Relaxed crystal structures

LaCoSb3 (Pbcm), relaxed in r2SCAN:
{"group": "Pbcm", "cell": {"a": 13.118, "b": 6.188, "c": 12.189}, "sites": [["La", "4c", 0.2013, 0.25, 0], ["La", "4d", 0.1966, 0.7266, 0.25], ["Co", "8e", 0.406, 0.5424, 0.6378], ["Sb", "4c", 0.4733, 0.25, 0], ["Sb", "4c", 0.7125, 0.25, 0], ["Sb", "4d", 0.2938, 0.2287, 0.25], ["Sb", "4d", 0.444, 0.6083, 0.25], ["Sb", "8e", 0.0021, 0.5114, 0.6237]]}

ZrCrAs2 (P-3m1), relaxed in r2SCAN:
{"group": "P-3m1", "cell": {"a": 3.721, "c": 6.263}, "sites": [["Zr", "1a", 0, 0, 0], ["Cr", "1b", 0, 0, 0.5], ["As", "2d", "1/3", "2/3", 0.2752]]}
